Relaxed structures from a DFT study of CH3CH2OH adsorbed on Ni(111)

They can include metastable forms and reference structures, such as a clean host or a free molecule. Learned potentials proposed many of the starting structures, and made any amorphous part.

A slab (C2H6Ni64O, net moment 39.6 μB), relaxed in rev-vdW-DF2 with the first 32 atoms held:
73
Lattice="9.8909 0 0 -4.9455 8.5658 0 0 0 25" pbc="T T F"
Ni 0 0 6
Ni 2.473 0 6
Ni 4.946 0 6
Ni 7.418 0 6
Ni -1.236 2.141 6
Ni 1.236 2.141 6
Ni 3.709 2.141 6
Ni 6.182 2.141 6
Ni -2.473 4.283 6
Ni 0 4.283 6
Ni 2.473 4.283 6
Ni 4.946 4.283 6
Ni -3.709 6.424 6
Ni -1.236 6.424 6
Ni 1.236 6.424 6
Ni 3.709 6.424 6
Ni 0 1.428 8.019
Ni 2.473 1.428 8.019
Ni 4.946 1.428 8.019
Ni 7.418 1.428 8.019
Ni -1.236 3.569 8.019
Ni 1.236 3.569 8.019
Ni 3.709 3.569 8.019
Ni 6.182 3.569 8.019
Ni -2.473 5.71 8.019
Ni 0 5.71 8.019
Ni 2.473 5.71 8.019
Ni 4.946 5.71 8.019
Ni -3.709 7.852 8.019
Ni -1.236 7.852 8.019
Ni 1.236 7.852 8.019
Ni 3.709 7.852 8.019
Ni 1.239 0.713 10.027
Ni 3.713 0.711 10.031
Ni 6.186 0.711 10.032
Ni 8.66 0.711 10.026
Ni 2.477 2.853 10.028
Ni 4.95 2.854 10.031
Ni 7.422 2.854 10.025
Ni 3.712 4.995 10.029
Ni 6.187 4.997 10.026
Ni -2.471 7.135 10.023
Ni 0.005 7.136 10.026
Ni 2.477 7.133 10.029
Ni 4.95 7.135 10.03
Ni 0.004 2.866 10.055
Ni -1.222 4.989 10.052
Ni 1.229 4.987 10.058
Ni 4.95 0 12.031
Ni 1.254 2.123 12.018
Ni 3.719 2.136 12.028
Ni 6.184 2.138 12.03
Ni 8.646 2.125 12.011
Ni 2.497 4.278 12.02
Ni 4.952 4.282 12.03
Ni 7.404 4.28 12.013
Ni -3.705 6.423 12.03
Ni -1.242 6.442 12.007
Ni 1.245 6.439 12.018
Ni 3.715 6.423 12.028
Ni -4.943 8.561 12.026
Ni -2.468 8.561 12.028
Ni 2.478 8.563 12.03
Ni 0.01 4.274 12.16
O -0.092 4.435 14.262
H -0.833 5.075 14.316
H 1.31 2.149 14.43
H -1.146 2.656 14.636
C -0.387 3.293 15.129
C 0.893 2.536 15.378
H 1.65 3.178 15.85
H 0.695 1.671 16.028
H -0.81 3.689 16.065

A slab (C2H6Ni64O, net moment 39.6 μB), relaxed in rev-vdW-DF2 with the first 32 atoms held:
73
Lattice="9.8909 0 0 -4.9455 8.5658 0 0 0 25" pbc="T T F"
Ni 0 0 6
Ni 2.473 0 6
Ni 4.946 0 6
Ni 7.418 0 6
Ni -1.236 2.141 6
Ni 1.236 2.141 6
Ni 3.709 2.141 6
Ni 6.182 2.141 6
Ni -2.473 4.283 6
Ni 0 4.283 6
Ni 2.473 4.283 6
Ni 4.946 4.283 6
Ni -3.709 6.424 6
Ni -1.236 6.424 6
Ni 1.236 6.424 6
Ni 3.709 6.424 6
Ni 0 1.428 8.019
Ni 2.473 1.428 8.019
Ni 4.946 1.428 8.019
Ni 7.418 1.428 8.019
Ni -1.236 3.569 8.019
Ni 1.236 3.569 8.019
Ni 3.709 3.569 8.019
Ni 6.182 3.569 8.019
Ni -2.473 5.71 8.019
Ni 0 5.71 8.019
Ni 2.473 5.71 8.019
Ni 4.946 5.71 8.019
Ni -3.709 7.852 8.019
Ni -1.236 7.852 8.019
Ni 1.236 7.852 8.019
Ni 3.709 7.852 8.019
Ni 1.241 0.711 10.032
Ni 3.715 0.711 10.026
Ni 6.184 0.713 10.027
Ni 8.658 0.712 10.032
Ni 0.003 2.854 10.031
Ni 2.475 2.853 10.026
Ni 7.421 2.854 10.027
Ni -1.234 4.996 10.027
Ni 1.241 4.996 10.028
Ni -2.467 7.135 10.025
Ni 0.004 7.135 10.03
Ni 2.476 7.133 10.029
Ni 4.948 7.136 10.027
Ni 4.948 2.866 10.054
Ni 3.724 4.988 10.057
Ni 6.175 4.989 10.053
Ni 0.003 0.001 12.03
Ni -1.23 2.138 12.029
Ni 1.236 2.137 12.03
Ni 3.698 2.124 12.011
Ni 6.197 2.125 12.016
Ni -2.452 4.28 12.016
Ni 0.001 4.282 12.03
Ni 2.454 4.277 12.016
Ni -3.696 6.441 12.009
Ni -1.233 6.423 12.03
Ni 1.237 6.423 12.029
Ni 3.706 6.44 12.019
Ni -2.469 8.563 12.031
Ni 0.002 8.562 12.026
Ni 2.475 8.563 12.028
Ni 4.948 4.276 12.157
O 4.927 4.431 14.238
H 6.19 1.994 14.507
H 5.752 4.882 14.505
H 3.815 2.788 14.689
C 4.632 3.348 15.169
C 5.831 2.467 15.438
H 6.663 3.039 15.879
H 5.557 1.665 16.141
H 4.245 3.807 16.094

A slab (C2H6Ni64O, net moment 39.6 μB), relaxed in rev-vdW-DF2 with the first 32 atoms held:
73
Lattice="9.8909 0 0 -4.9455 8.5658 0 0 0 25" pbc="T T F"
Ni 0 0 6
Ni 2.473 0 6
Ni 4.946 0 6
Ni 7.418 0 6
Ni -1.236 2.141 6
Ni 1.236 2.141 6
Ni 3.709 2.141 6
Ni 6.182 2.141 6
Ni -2.473 4.283 6
Ni 0 4.283 6
Ni 2.473 4.283 6
Ni 4.946 4.283 6
Ni -3.709 6.424 6
Ni -1.236 6.424 6
Ni 1.236 6.424 6
Ni 3.709 6.424 6
Ni 0 1.428 8.019
Ni 2.473 1.428 8.019
Ni 4.946 1.428 8.019
Ni 7.418 1.428 8.019
Ni -1.236 3.569 8.019
Ni 1.236 3.569 8.019
Ni 3.709 3.569 8.019
Ni 6.182 3.569 8.019
Ni -2.473 5.71 8.019
Ni 0 5.71 8.019
Ni 2.473 5.71 8.019
Ni 4.946 5.71 8.019
Ni -3.709 7.852 8.019
Ni -1.236 7.852 8.019
Ni 1.236 7.852 8.019
Ni 3.709 7.852 8.019
Ni 1.24 0.712 10.033
Ni 3.712 0.712 10.024
Ni 8.657 0.712 10.03
Ni 0.002 2.854 10.029
Ni 2.477 2.855 10.026
Ni -1.232 4.992 10.027
Ni 1.24 4.995 10.03
Ni 3.711 4.994 10.026
Ni 6.186 4.995 10.027
Ni -2.468 7.136 10.031
Ni 0.006 7.134 10.023
Ni 2.474 7.138 10.028
Ni 4.948 7.136 10.031
Ni 6.186 0.724 10.054
Ni 4.96 2.848 10.054
Ni 7.411 2.846 10.057
Ni -1.214 2.138 12.02
Ni 1.241 2.141 12.03
Ni 3.693 2.135 12.013
Ni -2.462 4.299 12.016
Ni 0.006 4.283 12.026
Ni 2.475 4.282 12.029
Ni 4.938 4.3 12.012
Ni -3.706 6.428 12.028
Ni -1.232 6.425 12.028
Ni 1.238 6.422 12.028
Ni 3.711 6.423 12.029
Ni -0.012 8.548 12.006
Ni -4.939 8.563 12.031
Ni -2.471 8.563 12.033
Ni 2.485 8.551 12.02
Ni 6.188 2.147 12.161
H 5.343 1.349 14.316
O 6.085 1.988 14.264
H -2.394 4.264 14.436
H 5.036 3.77 14.632
C 5.79 3.131 15.128
C 7.072 3.883 15.383
H 7.822 3.24 15.863
H 6.873 4.752 16.027
H 5.362 2.737 16.063

A slab (C2H6Ni64O, net moment 39.6 μB), relaxed in rev-vdW-DF2 with the first 32 atoms held:
73
Lattice="9.8909 0 0 -4.9455 8.5658 0 0 0 25" pbc="T T F"
Ni 0 0 6
Ni 2.473 0 6
Ni 4.946 0 6
Ni 7.418 0 6
Ni -1.236 2.141 6
Ni 1.236 2.141 6
Ni 3.709 2.141 6
Ni 6.182 2.141 6
Ni -2.473 4.283 6
Ni 0 4.283 6
Ni 2.473 4.283 6
Ni 4.946 4.283 6
Ni -3.709 6.424 6
Ni -1.236 6.424 6
Ni 1.236 6.424 6
Ni 3.709 6.424 6
Ni 0 1.428 8.019
Ni 2.473 1.428 8.019
Ni 4.946 1.428 8.019
Ni 7.418 1.428 8.019
Ni -1.236 3.569 8.019
Ni 1.236 3.569 8.019
Ni 3.709 3.569 8.019
Ni 6.182 3.569 8.019
Ni -2.473 5.71 8.019
Ni 0 5.71 8.019
Ni 2.473 5.71 8.019
Ni 4.946 5.71 8.019
Ni -3.709 7.852 8.019
Ni -1.236 7.852 8.019
Ni 1.236 7.852 8.019
Ni 3.709 7.852 8.019
Ni 3.712 0.713 10.027
Ni 6.187 0.713 10.028
Ni 0.003 2.853 10.027
Ni 2.479 2.852 10.025
Ni 4.949 2.852 10.03
Ni 7.422 2.85 10.029
Ni -1.233 4.995 10.032
Ni 1.241 4.994 10.032
Ni 3.715 4.994 10.025
Ni 6.184 4.995 10.027
Ni -2.47 7.136 10.027
Ni 0.003 7.137 10.031
Ni 2.475 7.136 10.025
Ni 1.23 0.706 10.053
Ni 8.669 0.705 10.057
Ni 4.948 7.149 10.054
Ni 3.713 2.14 12.03
Ni 6.183 2.14 12.029
Ni -1.24 2.156 12.02
Ni 1.249 2.158 12.009
Ni -2.47 4.28 12.028
Ni 0.003 4.284 12.03
Ni 2.477 4.28 12.031
Ni 4.947 4.279 12.026
Ni -3.694 6.408 12.016
Ni -1.23 6.421 12.029
Ni 1.236 6.42 12.03
Ni 3.698 6.407 12.01
Ni -2.451 8.563 12.016
Ni 0.001 8.565 12.03
Ni 2.454 8.559 12.015
Ni 4.948 8.559 12.157
O -0.013 0.144 14.238
H 0.827 0.568 14.506
H 6.122 6.236 14.508
H 3.772 7.101 14.684
C 4.604 7.636 15.168
C 5.774 6.719 15.439
H -3.27 7.265 15.884
H 5.474 5.925 16.139
H 4.226 8.104 16.091

A slab (C2H6Ni64O, net moment 39.6 μB), relaxed in rev-vdW-DF2 with the first 32 atoms held:
73
Lattice="9.8909 0 0 -4.9455 8.5658 0 0 0 25" pbc="T T F"
Ni 0 0 6
Ni 2.473 0 6
Ni 4.946 0 6
Ni 7.418 0 6
Ni -1.236 2.141 6
Ni 1.236 2.141 6
Ni 3.709 2.141 6
Ni 6.182 2.141 6
Ni -2.473 4.283 6
Ni 0 4.283 6
Ni 2.473 4.283 6
Ni 4.946 4.283 6
Ni -3.709 6.424 6
Ni -1.236 6.424 6
Ni 1.236 6.424 6
Ni 3.709 6.424 6
Ni 0 1.428 8.019
Ni 2.473 1.428 8.019
Ni 4.946 1.428 8.019
Ni 7.418 1.428 8.019
Ni -1.236 3.569 8.019
Ni 1.236 3.569 8.019
Ni 3.709 3.569 8.019
Ni 6.182 3.569 8.019
Ni -2.473 5.71 8.019
Ni 0 5.71 8.019
Ni 2.473 5.71 8.019
Ni 4.946 5.71 8.019
Ni -3.709 7.852 8.019
Ni -1.236 7.852 8.019
Ni 1.236 7.852 8.019
Ni 3.709 7.852 8.019
Ni 1.239 0.712 10.027
Ni 3.714 0.71 10.026
Ni 6.186 0.712 10.03
Ni 8.658 0.71 10.029
Ni 0.003 2.853 10.032
Ni 2.477 2.853 10.032
Ni 4.951 2.851 10.024
Ni 7.42 2.853 10.026
Ni -1.233 4.994 10.026
Ni 1.24 4.995 10.033
Ni 3.713 4.995 10.027
Ni 0.003 7.138 10.026
Ni 2.479 7.137 10.029
Ni 6.185 5.006 10.051
Ni -2.48 7.13 10.054
Ni 4.96 7.13 10.058
Ni -0.004 0.018 12.02
Ni 2.482 0.018 12.012
Ni 4.95 0 12.027
Ni 7.419 0 12.029
Ni -1.236 2.141 12.03
Ni 1.239 2.145 12.031
Ni 3.714 2.14 12.03
Ni 6.184 2.139 12.03
Ni -2.459 4.266 12.014
Ni 0.005 4.28 12.032
Ni 2.473 4.28 12.031
Ni 4.937 4.264 12.008
Ni -1.213 6.42 12.012
Ni 1.239 6.424 12.03
Ni 3.694 6.42 12.02
Ni -3.705 6.428 12.153
O 6.115 6.313 14.234
H 6.037 5.348 14.387
H -1.732 6.415 14.706
H -2.685 7.915 14.852
C -2.691 6.835 15.059
C -2.94 6.533 16.52
H -2.952 5.448 16.704
H -3.897 6.958 16.852
H -2.134 6.965 17.13
